Relaxed surfaces of PrBr2C12 (Imma)

Miller indices refer to the conventional cell with roughly a = 7.4 Å, b = 8.5 Å, c = 14.2 Å. A slab's termination, or an adsorbate's site, needn't be the most stable one. Unless it was free, the lattice is the bulk crystal's, which may come from another functional.

A (100) slab (12 Br, 72 C and 6 Pr atoms), relaxed in r2SCAN+rVV10 with the first 42 atoms held:
90
Lattice="8.5362 0 0 0 13.9758 0 0 0 29.1384" pbc="T T F"
C 0.708 0.014 12.711
C 3.56 0.014 12.711
C 1.425 6.956 12.73
C 2.843 6.956 12.73
C 5.693 7.02 12.73
C 7.111 7.02 12.73
C 4.977 13.962 12.711
C 7.828 13.962 12.711
Br 4.429 3.494 13.339
Br 8.375 3.494 13.339
Br 0.161 10.482 13.339
Br 4.107 10.482 13.339
C 1.425 0.032 13.947
C 2.843 0.032 13.947
C 5.693 13.944 13.947
C 7.111 13.944 13.947
C 0.708 6.974 13.966
C 3.56 6.974 13.966
C 4.977 7.002 13.966
C 7.828 7.002 13.966
C 0.707 0.019 15.191
C 3.561 0.019 15.191
Pr 6.402 2.403 15.191
C 1.418 6.963 15.191
C 2.85 6.963 15.191
C 5.686 7.013 15.191
C 7.118 7.013 15.191
Pr 2.134 11.572 15.191
C 4.976 13.957 15.191
C 7.829 13.957 15.191
C 1.425 0.032 16.436
C 2.843 0.032 16.436
C 0.708 6.974 16.417
C 3.56 6.974 16.417
C 4.977 7.002 16.417
C 7.828 7.002 16.417
C 5.693 13.944 16.436
C 7.111 13.944 16.436
Br 4.429 3.494 17.044
Br 8.375 3.494 17.044
Br 0.161 10.482 17.044
Br 4.107 10.482 17.044
Pr 6.402 1.998 7.457
Pr 2.134 11.977 7.457
C 4.948 0.059 7.805
C 7.856 0.059 7.805
C 0.68 13.917 7.805
C 3.588 13.917 7.805
C 5.681 0.006 9.043
C 7.124 0.006 9.043
C 1.413 13.97 9.043
C 2.856 13.97 9.043
Br 4.563 3.563 9.2
Br 8.241 3.563 9.2
Br 0.295 10.413 9.2
Br 3.973 10.413 9.2
C 0.708 0.017 10.276
C 3.56 0.017 10.276
C 4.976 13.959 10.276
C 7.828 13.959 10.276
Pr 6.402 4.687 11.32
Pr 2.134 9.289 11.32
C 1.422 0.033 11.499
C 2.846 0.033 11.499
C 4.927 6.925 11.533
C 7.878 6.925 11.533
C 0.658 7.051 11.533
C 3.61 7.051 11.533
C 5.691 13.943 11.499
C 7.114 13.943 11.499
C 1.519 6.965 17.533
C 2.749 6.965 17.533
C 5.787 7.01 17.533
C 7.017 7.01 17.533
C 0.707 0.013 17.663
C 3.561 0.013 17.663
C 4.975 13.963 17.663
C 7.829 13.963 17.663
C 1.425 0.02 18.883
C 2.843 0.02 18.883
C 5.693 13.956 18.883
C 7.111 13.956 18.883
C 0.695 0.009 20.111
C 3.574 0.009 20.111
C 4.963 13.967 20.111
C 7.842 13.967 20.111
C 1.52 0.014 21.227
C 2.748 0.014 21.227
C 5.788 13.962 21.227
C 7.016 13.962 21.227

A (211) slab (16 Br, 96 C and 8 Pr atoms), relaxed in r2SCAN+rVV10 with the first 44 atoms held:
120
Lattice="8.9877 0 0 -2.1753 14.8923 0 0 0 28.7689" pbc="T T F"
Br 1.53 4.933 11.97
Br 4.936 12.379 11.97
C 8.126 1.994 12.168
C 0.725 11.955 12.19
C 6.639 3.944 12.464
C -0.805 13.873 12.451
C 8.799 0.873 12.716
C 5.123 5.875 12.75
C 7.282 2.804 13.002
C 3.564 7.767 13.015
C 5.796 4.753 13.298
C 2.033 9.684 13.276
Br 3.404 1.814 13.496
Br 6.81 9.26 13.496
C 4.259 6.663 13.57
C 0.549 11.619 13.554
C 2.713 8.552 13.83
C -0.961 13.55 13.834
C 8.637 0.548 14.106
Pr 0.855 3.087 14.127
C 1.2 10.483 14.096
C 7.099 2.463 14.386
C -0.287 12.429 14.383
Pr 5.957 11.805 14.642
C 5.613 4.41 14.673
C -1.825 14.344 14.663
C 7.773 1.342 14.935
C 4.099 6.34 14.939
C 6.264 3.273 15.214
C 2.554 8.229 15.199
Br 0.002 5.632 15.273
Br 3.409 13.078 15.273
C 4.779 5.208 15.493
C 1.016 10.139 15.47
C 3.248 7.126 15.754
C -0.47 12.089 15.767
C 1.69 9.018 16.019
C -1.987 14.02 16.053
C 7.618 1.019 16.318
C 0.173 10.949 16.305
C 6.087 2.937 16.579
C -1.313 12.898 16.601
Br 1.876 2.513 16.799
Br 5.282 9.959 16.799
Br -1.566 11.533 6.563
Pr 1.508 11.47 7.158
C 1.457 0.912 7.925
Br 0.509 8.748 7.861
C 0.824 13.526 8.152
C 0.002 3.092 8.27
C -0.114 14.692 8.465
C 0.589 1.885 8.586
Br 3.341 4.507 8.579
C 7.692 5.307 8.593
Pr 6.937 9.774 8.794
C 8.167 4.009 8.948
C 6.28 7.374 8.964
C 4.592 9.149 9.108
C 2.761 10.883 9.183
C 6.762 6.066 9.331
C 1.016 12.801 9.39
C 5.15 7.931 9.644
C 3.48 9.76 9.76
C -0.448 14.537 9.847
C 1.82 11.595 9.935
C 0.255 1.582 10.001
Br 5.088 1.137 10.181
C 7.787 3.561 10.291
C 0.202 13.437 10.369
C 0.874 0.452 10.576
C 6.295 5.525 10.6
C 8.373 2.377 10.796
C 4.709 7.405 10.893
Pr 4.039 3.538 11.046
C 6.89 4.332 11.1
C 3.14 9.296 11.091
C 1.576 11.205 11.335
C 5.353 6.248 11.398
C 3.778 8.142 11.656
C 0.05 13.083 11.684
C 0.681 0.096 11.924
C 2.234 10.054 11.889
C 6.132 14.796 16.845
C 4.579 4.838 16.88
C 6.763 1.809 17.085
C 3.035 6.75 17.113
C 5.236 3.687 17.434
C 1.459 8.644 17.371
C 3.672 5.596 17.678
C -0.078 10.56 17.669
Pr 2.773 11.355 17.723
C 2.104 7.487 17.876
C -1.561 12.515 17.973
C 0.518 9.367 18.169
C 5.938 14.44 18.192
C 6.61 1.455 18.4
C -0.974 11.332 18.478
Br 1.724 13.756 18.588
C 4.992 3.297 18.834
C 6.557 13.31 18.768
C 7.261 0.356 18.922
C 3.332 5.132 19.009
C 1.663 6.961 19.125
C 5.796 2.091 19.379
C 0.051 8.826 19.438
C 4.051 4.01 19.585
C 2.221 5.743 19.66
C 0.532 7.518 19.805
C -1.355 10.883 19.821
Pr -0.125 5.119 19.975
C -0.879 9.586 20.175
Br 3.472 10.386 20.189
C 6.223 13.007 20.183
C 6.926 0.2 20.304
C 6.811 11.8 20.498
C 5.988 1.366 20.617
C 5.355 13.98 20.844
Br 6.303 6.144 20.908
Pr 5.305 3.422 21.611
Br 8.379 3.36 22.206

A (211) slab (16 Br, 96 C and 8 Pr atoms), relaxed in r2SCAN+rVV10 with the first 60 atoms held:
120
Lattice="8.9877 0 0 -2.1753 14.8923 0 0 0 31.1851" pbc="T T F"
C 5.796 4.753 12.412
C 2.033 9.684 12.389
Br 3.404 1.814 12.61
Br 6.81 9.26 12.61
C 4.259 6.663 12.683
C 0.549 11.619 12.668
C 2.713 8.552 12.943
C -0.961 13.55 12.947
C 8.637 0.548 13.22
Pr 0.855 3.087 13.24
C 1.2 10.483 13.209
C 7.099 2.463 13.499
C -0.287 12.429 13.496
C 5.613 4.41 13.786
Pr 5.957 11.805 13.755
C -1.825 14.344 13.776
C 7.773 1.342 14.048
C 4.099 6.34 14.052
C 6.264 3.273 14.328
C 2.554 8.229 14.312
Br 0.002 5.632 14.386
Br 3.409 13.078 14.386
C 4.779 5.208 14.606
C 1.016 10.139 14.584
C 3.248 7.126 14.867
C -0.47 12.089 14.88
C 1.69 9.018 15.133
C -1.987 14.02 15.166
C 7.618 1.019 15.431
C 0.173 10.949 15.418
C 6.087 2.937 15.692
C -1.313 12.898 15.715
Br 1.876 2.513 15.912
Br 5.282 9.959 15.912
C 4.602 4.872 15.971
C 6.137 14.808 15.986
C 6.767 1.805 16.246
C 3.093 6.803 16.25
C 5.253 3.735 16.512
C 1.528 8.693 16.522
Pr 2.734 11.233 16.543
C 3.767 5.682 16.799
C -0.01 10.608 16.802
Pr 1.023 5.058 17.058
C 2.229 7.597 17.079
C -1.497 12.555 17.089
C 0.664 9.487 17.351
C 5.977 14.485 17.355
C 6.607 1.482 17.615
C -0.846 11.418 17.631
Br 7.462 6.331 17.689
Br 1.881 13.777 17.689
C 5.07 3.392 17.887
C 6.657 13.353 17.909
C 7.302 0.378 18.17
C 3.584 5.342 18.183
C 5.743 2.271 18.435
C 2.067 7.272 18.469
C 4.227 4.201 18.721
C 0.508 9.165 18.734
Br 6.637 9.631 7.229
Br 4.542 2.099 8.002
Pr 5.678 9.894 9.74
C 4.789 7.403 10.136
Pr 4.354 3.517 10.283
C 3.335 9.422 10.279
C 5.178 6.263 10.533
C 1.731 11.247 10.566
C 3.785 8.213 10.776
C 0.073 13.107 10.836
Br 1.75 4.78 11.027
C 0.776 0.199 11.069
C 2.357 10.122 11.055
Br 5.175 12.474 11.059
C 8.098 2.032 11.278
C 0.784 12.004 11.261
C 6.484 3.884 11.537
C -0.764 13.936 11.543
C 8.831 0.936 11.809
C 5.135 5.873 11.892
C 7.22 2.786 12.081
C 3.552 7.755 12.136
C 2.763 6.161 19.022
C -1.065 11.054 18.981
C 6.423 12.971 19.246
C 1.216 8.066 19.288
Br 3.548 10.519 19.329
Br 0.366 3.346 19.378
C 7.088 0.002 19.515
C -0.381 9.932 19.528
C 5.56 1.899 19.813
C 7.03 11.805 19.786
Pr 6.785 4.551 19.91
C 5.508 13.719 20.006
C 4.055 3.852 20.117
C 6.18 0.731 20.322
C 2.646 5.861 20.42
C 4.679 2.675 20.634
C 1.135 7.808 20.684
C -0.568 9.641 20.917
C 3.291 4.716 20.96
C 6.658 11.317 21.1
C 1.89 6.726 21.249
C 5.041 13.16 21.233
C 0.292 8.661 21.488
Br 0.84 12.902 21.464
C 5.747 0.194 21.597
C 7.399 10.26 21.663
C 5.507 11.902 21.716
C 4.417 2.239 22.021
Br 6.578 6.234 21.995
C 3.981 13.759 21.959
Pr 3.082 11.484 22.163
C 4.88 0.946 22.38
C 3.19 4.407 22.39
C 3.72 3.178 22.738
C 1.916 6.451 22.689
C 0.437 8.359 22.852
C 2.559 5.359 23.22
C 1.141 7.452 23.321

A (312) slab (20 Br, 120 C and 10 Pr atoms), relaxed in r2SCAN+rVV10 with the first 54 atoms held:
150
Lattice="8.9877 0 0 2.7588 21.8901 0 0 0 26.65" pbc="T T F"
C 4.227 3.365 11.542
C 3.078 17.96 11.535
C 8.142 10.664 11.553
C 5.977 13.737 11.743
C 9.905 21.032 11.739
C 2.067 6.439 11.755
Br 0.348 2.313 11.881
Br 1.881 12.987 11.966
C 2.741 5.248 12.129
C 6.657 12.534 12.12
C 10.579 19.84 12.112
C 5.582 0.969 12.293
C 9.496 8.27 12.303
C 4.432 15.565 12.285
Pr 7.836 19.184 12.274
Pr 6.787 3.476 12.696
C 1.203 7.095 12.685
C 5.127 14.391 12.667
C 9.041 21.691 12.677
C 2.894 17.413 12.842
C 4.044 2.82 12.858
C 7.965 10.126 12.85
Br 3.754 9.674 13.004
Br 5.287 20.348 13.089
C 4.717 1.629 13.232
C 8.645 8.923 13.227
C 3.568 16.221 13.215
C 2.557 4.701 13.436
C 6.481 11.996 13.418
C 10.396 19.295 13.428
C 3.208 3.496 13.8
C 7.132 10.791 13.782
C 11.039 18.087 13.789
C 1.043 6.569 13.99
C 4.971 13.863 13.986
C 8.879 21.161 14.002
Br 7.161 17.034 14.128
Br 5.934 5.818 14.213
C 1.723 5.366 14.367
C 5.645 12.672 14.359
C 9.553 19.97 14.376
C 8.486 8.397 14.532
Pr 2.901 12.016 14.521
C 3.406 15.691 14.54
C 4.562 1.101 14.55
C 9.18 7.222 14.914
C 4.107 14.523 14.924
Pr 4.612 18.198 14.943
C 8.016 21.817 14.932
C 3.031 2.958 15.097
C 6.948 10.244 15.089
C 10.856 17.542 15.105
Br 7.808 2.505 15.251
Br 9.341 13.179 15.336
Br 4.095 13.446 6.897
Br 8.934 2.91 7.097
Pr 6.934 12.173 7.467
C 6.878 0.142 7.788
C 2.438 7.893 7.967
Pr 7.467 18.022 7.952
C 6.899 15.635 8.051
C 10.434 21.135 8.112
C 5.094 1.934 8.202
C 2.861 6.75 8.188
C 7.377 14.376 8.288
C 1.281 10.106 8.495
C 5.25 17.396 8.543
C 6.077 1.018 8.554
C 3.719 3.917 8.808
C 1.73 8.801 8.763
C 5.863 16.185 8.915
C 3.387 19.007 8.899
Pr 2.434 12.196 8.987
Br 4.999 10.646 9.11
C 8.799 11.953 9.079
C 4.579 2.827 9.157
Pr 1.099 3.845 9.338
C 4.167 17.912 9.315
C 2.861 6.134 9.449
C 9.3 10.642 9.391
C 10.672 20.702 9.428
C 7.14 13.739 9.576
C 3.512 4.904 9.797
C 2.521 19.612 9.819
Br 6.747 20.219 9.751
C 6.338 0.684 9.957
C 7.857 12.543 9.969
C 1.52 8.159 10.062
C 5.517 15.497 10.118
C 2.156 6.933 10.418
Br 8.821 17.144 10.416
C 9.915 21.468 10.367
Br 7.677 5.25 10.459
C 6.198 14.318 10.477
C 4.884 2.582 10.551
C 9.005 10.011 10.644
C 3.923 17.307 10.607
C 5.637 1.437 10.936
C 9.67 8.816 11.003
C 4.596 16.11 10.992
C 3.555 4.559 11.185
C 7.528 11.904 11.209
C 2.416 19.158 11.17
C 3.696 1.756 15.443
C 7.691 9.107 15.481
C 2.547 16.34 15.466
C 1.54 4.82 15.677
C 5.577 12.192 15.687
C 9.362 19.403 15.685
C 2.185 3.606 16.044
C 6.277 11.024 16.044
C 10.012 18.189 16.052
Br 3.622 20.446 16.249
C 7.827 21.258 16.222
C 9.075 6.743 16.251
C 4.08 14.052 16.284
C 0.73 5.519 16.61
C 8.503 20.062 16.593
C 3.475 1.198 16.732
C 4.924 12.964 16.688
C 2.428 15.845 16.808
C 7.787 8.798 16.87
Br 2.238 10.466 16.949
Pr 6.738 4.873 17.046
C 4.153 0.018 17.11
C 8.376 7.56 17.216
C 3.268 14.767 17.228
Br 5.592 17.151 17.311
C 1.959 3.01 17.384
C 6.627 10.846 17.412
C 9.815 17.589 17.383
C 2.617 1.809 17.601
Br 4.619 6.536 17.582
C 10.538 16.424 17.689
C 7.497 9.804 17.82
C 8.301 19.451 17.907
C 9.585 4.936 17.957
C 5.244 12.684 18.088
C 1.144 3.725 18.244
C 8.948 18.292 18.196
C 6.797 21.247 18.326
C 6.326 11.832 18.396
C 8.357 6.933 18.471
C 3.519 14.31 18.52
Br 6.012 2.81 18.644
Pr 8.954 11.684 18.573
C 7.392 20.215 18.651
C 8.817 5.818 18.761
C 4.411 13.513 18.851
Br 9.962 11.555 21.061

A (301) slab (20 Br, 120 C and 10 Pr atoms), relaxed in r2SCAN+rVV10 with the first 60 atoms held:
150
Lattice="8.5362 0 0 -4.2681 21.2887 0 0 0 27.3176" pbc="T T F"
C 1.418 6.857 11.437
C 2.85 6.857 11.437
C 5.686 6.906 11.446
C 7.118 6.906 11.446
C -1.425 13.947 11.427
C 5.693 13.947 11.427
C 1.425 14.011 11.438
C 2.843 14.011 11.438
Br -0.161 17.526 11.441
Br 4.429 17.526 11.441
C 1.425 21.04 11.445
C 2.843 21.04 11.445
C -2.843 21.104 11.456
C -1.425 21.104 11.456
Pr 2.134 11.396 12.239
C 0.708 6.654 12.646
C 3.56 6.654 12.646
Br -0.161 3.118 12.658
Br 4.429 3.118 12.658
C -0.708 6.682 12.65
C 4.977 6.682 12.65
C -0.707 13.744 12.654
C 4.976 13.744 12.654
C 0.707 13.781 12.661
C 3.561 13.781 12.661
C 0.708 20.843 12.665
C 3.56 20.843 12.665
C -3.56 20.871 12.67
C -0.708 20.871 12.67
Pr -2.134 16.129 13.076
C 1.425 6.421 13.859
C 2.843 6.421 13.859
C 5.693 6.484 13.871
C 7.111 6.484 13.871
Br 0.161 9.999 13.874
Br 4.107 9.999 13.874
C -1.425 13.514 13.878
C 5.693 13.514 13.878
C 1.425 13.578 13.889
C 2.843 13.578 13.889
C 1.418 20.619 13.87
C 2.85 20.619 13.87
C -2.85 20.668 13.878
C -1.418 20.668 13.878
Pr 6.402 3.869 14.672
C 0.707 6.218 15.087
C 3.561 6.218 15.087
C -0.707 6.255 15.094
C 4.976 6.255 15.094
C -0.708 13.317 15.098
C 0.708 13.345 15.103
C 3.56 13.345 15.103
C 4.977 13.317 15.098
Br -0.161 16.881 15.09
Br 4.429 16.881 15.09
C -3.56 20.444 15.083
C -0.708 20.444 15.083
C 0.708 20.416 15.078
C 3.56 20.416 15.078
Pr 2.134 8.603 15.509
C 0.629 14.172 7.844
C 3.64 14.172 7.844
Br -0.078 17.986 7.761
Br 4.346 17.986 7.761
C 0.616 0.382 7.893
C 3.652 0.382 7.893
C 4.884 0.38 7.892
C 7.92 0.38 7.892
C 0.656 8.018 7.949
C 3.612 8.018 7.949
C -0.614 14.179 7.853
C 4.882 14.179 7.853
C -0.65 7.989 7.992
C 4.919 7.989 7.992
Pr 2.134 9.983 7.98
C 1.437 0.218 9.009
C 2.831 0.218 9.009
C 5.705 0.175 9
C 7.099 0.175 9
Br -0.079 3.862 8.999
Br 4.347 3.862 8.999
C -2.834 14.151 8.977
C -1.434 14.151 8.977
C 1.434 14.195 8.984
C 2.834 14.195 8.984
C 1.425 7.518 9.065
C 2.843 7.518 9.065
C -1.434 7.567 9.083
C 5.702 7.567 9.083
Pr -2.134 18.662 9.418
Br 0.24 10.752 10.121
Br 4.028 10.752 10.121
C 0.708 0.009 10.235
C 3.56 0.009 10.235
C 0.71 7.17 10.249
C 3.558 7.17 10.249
C -0.707 14.102 10.202
C 0.708 14.134 10.207
C 3.56 14.134 10.207
C 4.976 14.102 10.202
C 0.708 21.263 10.229
C 3.56 21.263 10.229
C -0.707 7.2 10.254
C 4.975 7.2 10.254
Pr 6.402 2.696 10.371
Br -0.236 2.367 16.32
Br 4.504 2.367 16.32
C 1.421 5.905 16.296
C 2.847 5.905 16.296
C 5.689 5.961 16.307
C 7.116 5.961 16.307
C -1.42 13.059 16.294
C 1.421 13.064 16.291
C 2.847 13.064 16.291
C 5.688 13.059 16.294
C -2.85 20.31 16.309
C -1.418 20.31 16.309
C 1.425 20.382 16.301
C 2.843 20.382 16.301
Pr -2.134 17.586 17.409
C -0.729 5.47 17.456
C 0.673 5.523 17.464
C 3.595 5.523 17.464
C 4.998 5.47 17.456
C -0.671 12.739 17.475
C 0.724 12.697 17.468
C 3.544 12.697 17.468
C 4.94 12.739 17.475
C -3.602 20.305 17.539
C -0.667 20.305 17.539
C 0.725 20.48 17.538
C 3.543 20.48 17.538
Br 0.228 9.02 17.701
Br 4.04 9.02 17.701
C 5.723 4.717 18.416
C 7.081 4.717 18.416
C 1.512 5.121 18.501
C 2.756 5.121 18.501
C 1.451 12.116 18.539
C 2.817 12.116 18.539
C -1.518 12.419 18.541
C 5.786 12.419 18.541
Pr 6.402 2.307 18.581
C 1.477 20.965 18.638
C 2.791 20.965 18.638
C -2.759 20.225 18.662
C -1.509 20.225 18.662
Br -0.082 16.516 18.859
Br 4.35 16.516 18.859
Pr 2.134 10.175 19.598

A (310) slab (20 Br, 120 C and 10 Pr atoms), relaxed in r2SCAN+rVV10 with the first 54 atoms held:
150
Lattice="13.9758 0 0 -6.9879 13.3297 0 0 0 27.2446" pbc="T T F"
Br 10.482 4.77 11.501
Pr 4.585 11.28 11.546
Br 3.494 4.46 11.59
C 6.956 6.153 11.734
C -0.025 10.592 11.745
C -0.032 1.715 11.752
C 7.002 1.021 11.932
C 7.007 9.909 11.942
C 0.014 5.47 11.951
C -0.014 4.109 12.345
C 6.969 8.55 12.336
C -0.014 12.99 12.326
C 7.02 3.415 12.526
C 0.025 7.868 12.533
C 7.02 12.307 12.544
Br 3.494 0.67 12.687
Pr 9.391 7.18 12.732
Br 10.482 0.36 12.777
C 7.02 2.053 12.921
C 0.025 6.492 12.931
C 7.02 10.944 12.938
C -0.014 1.37 13.138
C 6.969 5.81 13.129
C -0.014 10.251 13.119
C 0.014 0.009 13.532
C 7.007 4.45 13.522
C 0.014 8.89 13.513
C -0.025 3.768 13.72
C 6.956 8.207 13.73
C -0.032 12.645 13.713
Pr 4.585 3.08 13.919
Br 3.494 9.9 13.874
Br -3.494 9.59 13.964
C -0.025 2.392 14.118
C 6.956 6.845 14.125
C -0.032 11.283 14.107
C 7.007 1.71 14.315
C 0.014 6.151 14.306
C 7.002 10.6 14.325
C 6.969 0.351 14.709
C -0.014 4.79 14.699
C 6.974 9.239 14.718
C 7.02 4.107 14.917
C 0.032 8.546 14.899
C 7.013 12.998 14.906
Br 10.482 5.8 15.06
Pr 2.403 12.31 15.105
Br 3.494 5.49 15.15
C 7.02 2.745 15.311
C 0.032 7.183 15.294
C 7.013 11.622 15.304
C -0.014 2.051 15.492
C 6.974 6.5 15.511
C -0.019 10.94 15.502
Br -0.068 2.329 4.748
Br 3.596 12.547 5.751
Pr 12.418 1.535 6.862
Br 10.555 3.942 7.366
Pr 2.257 10.721 7.659
C 7.033 10.896 7.949
C 7.326 1.98 7.98
C 0.141 6.453 7.962
C 7.305 0.784 8.29
C 0.076 5.253 8.287
C 7.115 9.706 8.285
C 13.739 0.053 8.374
C 7.248 4.461 8.415
C 0.486 8.96 8.374
C 0.245 7.644 8.738
C 6.969 12.058 8.74
C 7.223 3.143 8.76
C -0.351 2.383 8.977
C 7.178 6.879 8.973
C 0.382 11.286 9.025
Pr -2.401 5.955 9.071
C 7.143 5.512 9.322
Br 3.544 12.87 9.342
C -0.204 1.037 9.398
C 0.275 9.931 9.404
C 7.153 0.311 9.6
C -0.043 4.739 9.595
C 7.085 9.209 9.584
Br 3.651 9.157 9.817
C -0.154 3.37 9.961
C 7.06 7.843 9.959
C 0.141 12.281 9.979
C 7.044 11.649 10.149
C 7.106 2.742 10.167
C 0.083 7.2 10.158
Br -3.447 8.381 10.265
C 7.06 10.269 10.546
C 7.073 1.37 10.557
C 0.026 5.823 10.559
C 7.032 5.138 10.736
C -0.053 0.694 10.779
C 0.063 9.571 10.775
C 7.04 3.77 11.133
C 0.055 8.213 11.159
C 7.012 12.664 11.155
C -0.056 3.071 11.36
C 6.965 7.52 11.351
C -0.004 11.96 11.357
C -0.039 0.693 15.879
C 7.075 5.137 15.891
C 0.071 9.578 15.883
C 7.066 0.012 16.101
C -0.046 4.441 16.088
C 6.989 8.887 16.102
Br 10.619 1.398 16.151
Br 3.636 1.819 16.47
C -0.089 3.066 16.484
C 7.035 7.515 16.497
C 0.137 11.968 16.505
Pr -2.541 8.328 16.616
C 7.325 2.392 16.659
C 0.039 6.843 16.687
C 6.919 11.285 16.684
C 7.419 1.029 17.03
C -0.019 5.463 17.077
C 6.92 9.917 17.07
C 7.396 4.815 17.246
Br 3.719 10.883 17.203
C 13.657 0.378 17.252
C 0.232 9.278 17.288
Br -3.358 10.786 17.516
C 7.661 3.453 17.563
C 6.662 12.33 17.621
Pr 2.504 4.157 17.686
C 0.189 7.901 17.663
C 0.67 11.606 17.816
C -0.263 2.708 17.881
C 7.188 7.156 17.913
C 8.103 0.607 18.246
C -0.647 1.361 18.208
C 7.476 5.813 18.207
C 0.552 10.274 18.221
C 0.092 5.016 18.486
C 6.796 9.503 18.48
C 1.39 12.617 18.568
Pr 10.972 0.062 18.722
C 8.26 2.901 18.689
Br -3.285 6.753 18.706
C 7.015 8.198 18.82
C 0.021 3.678 18.875
C 0.385 7.372 18.947
C 6.3 11.884 18.938
C 8.695 1.747 18.953
C 6.507 10.668 19.194
C 0.384 6.175 19.255
Br 4.34 5.087 19.421

A (312) slab (20 Br, 120 C and 10 Pr atoms), relaxed in r2SCAN+rVV10 with the first 60 atoms held:
150
Lattice="8.9877 0 0 2.7588 21.8901 0 0 0 26.4311" pbc="T T F"
C 7.282 2.98 11.149
C 6.134 17.575 11.141
C 2.21 10.279 11.159
C 9.033 13.352 11.35
C 3.973 20.646 11.346
C 5.123 6.054 11.362
Br 3.404 1.928 11.488
Br 4.936 12.602 11.573
C 5.796 4.863 11.736
C 9.713 12.149 11.727
C 4.647 19.455 11.719
C 8.637 0.584 11.9
C 3.564 7.884 11.91
C 7.488 15.18 11.892
Pr 10.891 18.799 11.881
Pr 0.855 3.091 12.303
C 4.259 6.71 12.292
C 8.183 14.006 12.274
C 3.109 21.306 12.284
C 5.95 17.027 12.448
C 7.099 2.435 12.465
C 2.033 9.741 12.457
Br 6.81 9.288 12.611
Br 8.343 19.963 12.696
C 7.773 1.244 12.838
C 2.713 8.538 12.834
C 6.624 15.836 12.822
C 5.613 4.316 13.043
C 9.537 11.611 13.025
C 4.464 18.91 13.035
C 6.264 3.11 13.406
C 10.187 10.406 13.388
C 5.107 17.702 13.396
C 4.099 6.184 13.597
C 8.027 13.478 13.593
C 2.947 20.776 13.609
Br 10.216 16.649 13.735
Br 8.99 5.433 13.82
C 4.779 4.981 13.974
C 8.701 12.287 13.966
C 3.621 19.584 13.983
C 2.554 8.012 14.139
Pr 5.957 11.631 14.128
C 6.462 15.306 14.147
C 7.618 0.716 14.157
C 3.248 6.837 14.521
C 7.163 14.138 14.531
C 11.071 21.432 14.539
Pr 7.668 17.813 14.55
C 6.087 2.573 14.704
C 10.004 9.859 14.695
C 4.924 17.157 14.712
Br 1.876 2.12 14.858
Br 3.409 12.794 14.943
C 6.767 1.37 15.081
C 1.69 8.668 15.069
C 5.598 15.966 15.086
C 4.602 4.443 15.272
C 8.518 11.742 15.282
C 3.438 19.037 15.29
Br 4.189 2.304 7.287
Pr 10.866 16.848 7.743
C 5.668 6.896 7.903
Br 6.465 12.472 8.049
C 4.658 21.58 7.965
C 0.247 1.923 8.092
C 4.189 9.263 8.055
C 10.16 14.584 8.165
C 8.494 16.828 8.194
C 0.961 0.786 8.358
C 4.81 8.053 8.361
C 7.607 3.973 8.46
C 2.713 11.397 8.635
C 8.923 15.529 8.563
C 6.68 18.696 8.612
C 8.324 2.768 8.809
C 3.336 10.124 8.846
C 7.372 17.497 8.939
C 5.983 6.012 8.981
C 4.937 20.669 9.031
C 10.125 13.48 9.093
Br 10.316 19.529 9.17
C 6.784 4.713 9.33
Br 8.403 8.961 9.256
Pr 4.128 3.933 9.418
C 1.864 12.146 9.432
C 5.726 19.388 9.385
C 0.66 0.424 9.728
C 4.572 7.725 9.749
C 8.416 14.974 9.741
Pr 6.095 10.371 9.759
C 5.262 6.568 10.106
C 9.134 13.835 10.075
C 4.131 21.171 10.096
C 8.1 2.29 10.181
C 3.064 9.614 10.218
C 6.996 16.915 10.213
Br 1.611 5.099 10.26
Br 2.91 16.433 10.465
C 8.778 1.098 10.577
C 3.723 8.424 10.608
C 7.593 15.68 10.594
C 6.623 4.214 10.749
C 5.498 18.816 10.74
C 1.581 11.525 10.772
C 5.231 3.197 15.659
C 9.177 10.508 15.682
C 4.073 17.796 15.691
C 3.089 6.298 15.823
C 10.966 20.932 15.837
C 7.022 13.624 15.854
Br 6.662 20.179 15.966
C 3.749 5.108 16.213
Br 5.202 9.623 16.171
C 2.576 19.696 16.218
C 1.55 8.154 16.325
C 7.7 12.432 16.25
C 5.441 15.441 16.335
C 6.666 0.887 16.356
Pr 0.718 4.351 16.672
C 2.241 6.997 16.682
C 6.153 14.298 16.703
C 10.143 21.638 16.69
C 4.949 2.576 16.999
Pr 2.685 10.789 17.013
C 3.845 17.224 17.046
C 9.017 10.008 17.101
Br 7.397 5.76 17.175
C 5.675 1.241 17.338
Br 8.243 17.083 17.261
C 4.635 15.943 17.401
C 9.817 8.71 17.45
C 11.187 19.115 17.493
C 3.476 4.598 17.585
C 7.476 11.954 17.622
C 4.099 3.325 17.796
C 2.892 17.915 17.82
C 9.636 21.083 17.868
C 8.193 10.748 17.971
C 2.003 6.669 18.07
C 5.851 13.936 18.073
C 10.065 19.784 18.237
C 5.64 0.138 18.267
C 6.566 12.799 18.339
Br 0.347 2.25 18.383
C 2.623 5.459 18.376
C 1.144 7.825 18.528
C 4.913 15.032 18.466
Pr 7.693 19.763 18.688
Br 2.624 12.418 19.144
